Relaxed structures: Fm-3m ZrN(100) on I-42d CuInTe2(001)

4 cells of ZrN(100) on 1 of CuInTe2(001), with [01-1] along [100]; the film is strained by −4.2% and −4.2% in the plane and +1.3% along its normal. The learned potential PET-MAD placed the film on the substrate, for up to three pairs of terminations. DFT then relaxed up to 6 Å on each side of the interface, with the rest of the substrate held and the rest of the film rigid, and the same atoms of each slab alone.

The interface (8 Cu, 8 In, 24 N, 16 Te and 24 Zr atoms), relaxed in r2SCAN+rVV10:
80
Lattice="6.2088 0 0 0 6.2088 0 0 0 53.76" pbc="T T F"
Te 1.667 4.446 7.324
Cu 0.487 3.672 9.354
In 2.628 5.711 9.444
Te 1.563 1.746 10.76
Te 4.738 4.439 10.812
Cu 3.118 3.091 12.332
In 0.004 0.044 12.381
Te 4.444 1.552 13.907
Te 1.765 4.657 13.907
Cu 3.104 0 15.458
In 0 3.104 15.458
Te 1.552 1.34 17.009
Te 4.657 4.869 17.009
Cu 0 0 18.56
In 3.104 3.104 18.56
Te 4.869 1.552 20.111
Te 1.34 4.657 20.111
In 3.104 0 21.662
Cu 0 3.104 21.662
Te 1.552 1.765 23.212
Te 4.657 4.444 23.212
In 0 0 24.763
Cu 3.104 3.104 24.763
Te 4.444 1.552 26.314
Te 1.765 4.657 26.314
Cu 3.238 6.114 27.841
In 6.206 3.084 27.901
Te 1.774 1.431 29.325
Te 4.492 4.644 29.508
Cu 6.047 0.205 30.231
In 2.579 3.256 31.466
Te 4.954 1.566 32.035
Zr 5.205 0.365 34.627
Zr 5.211 3.431 34.603
Zr 2.114 0.376 34.741
Zr 2.104 3.485 34.67
N 0.547 5.019 34.686
N 3.669 5.018 34.72
N 0.582 1.919 34.809
N 3.625 1.929 34.865
N 2.107 0.359 36.937
N 5.213 3.469 36.916
N 5.213 0.36 36.958
N 2.107 3.471 36.956
Zr 0.552 1.92 37.065
Zr 3.663 1.92 37.069
Zr 0.546 5.016 37.072
Zr 3.67 5.014 37.067
Zr 2.108 0.362 39.368
Zr 5.212 0.362 39.368
N 0.555 1.915 39.368
N 3.66 1.915 39.368
Zr 2.108 3.467 39.368
Zr 5.212 3.467 39.368
N 0.555 5.019 39.368
N 3.66 5.019 39.368
N 2.108 0.362 41.688
N 5.212 0.362 41.688
Zr 0.555 1.915 41.688
Zr 3.66 1.915 41.688
N 2.108 3.467 41.688
N 5.212 3.467 41.688
Zr 0.555 5.019 41.688
Zr 3.66 5.019 41.688
Zr 2.106 0.361 43.991
Zr 5.211 0.361 43.991
N 0.556 1.913 44.029
N 3.661 1.913 44.029
Zr 2.106 3.465 43.991
Zr 5.211 3.465 43.991
N 0.556 5.018 44.029
N 3.661 5.018 44.029
Zr 0.556 1.915 46.215
Zr 3.66 1.915 46.215
Zr 0.556 5.019 46.215
Zr 3.66 5.019 46.215
N 2.11 0.363 46.458
N 5.215 0.363 46.458
N 2.11 3.468 46.458
N 5.215 3.468 46.458

The strained slab of Fm-3m ZrN(100) alone (24 N and 24 Zr atoms), relaxed in r2SCAN+rVV10:
48
Lattice="6.2088 0 0 0 6.2088 0 0 0 25.6" pbc="T T F"
N 0.565 1.891 6.888
N 3.67 1.891 6.888
N 0.565 4.995 6.888
N 3.67 4.995 6.888
Zr 2.118 0.339 7.092
Zr 5.222 0.339 7.092
Zr 2.118 3.443 7.092
Zr 5.222 3.443 7.092
N 2.117 0.339 9.312
N 5.222 0.339 9.312
Zr 0.565 1.891 9.318
Zr 3.67 1.891 9.318
N 2.118 3.443 9.312
N 5.222 3.443 9.312
Zr 0.565 4.995 9.318
Zr 3.67 4.995 9.318
Zr 2.117 0.339 11.639
Zr 5.222 0.339 11.639
N 0.565 1.891 11.639
N 3.67 1.891 11.639
Zr 2.117 3.443 11.639
Zr 5.222 3.443 11.639
N 0.565 4.995 11.639
N 3.67 4.995 11.639
N 2.117 0.339 13.96
N 5.222 0.339 13.96
Zr 0.565 1.891 13.96
Zr 3.67 1.891 13.96
N 2.117 3.443 13.96
N 5.222 3.443 13.96
Zr 0.565 4.995 13.96
Zr 3.67 4.995 13.96
Zr 2.116 0.337 16.262
Zr 5.221 0.337 16.262
N 0.566 1.889 16.301
N 3.67 1.889 16.301
Zr 2.116 3.441 16.262
Zr 5.221 3.441 16.262
N 0.566 4.994 16.301
N 3.67 4.994 16.301
Zr 0.566 1.891 18.487
Zr 3.67 1.891 18.487
Zr 0.566 4.995 18.487
Zr 3.67 4.995 18.487
N 2.12 0.34 18.73
N 5.224 0.34 18.73
N 2.12 3.444 18.73
N 5.224 3.444 18.73
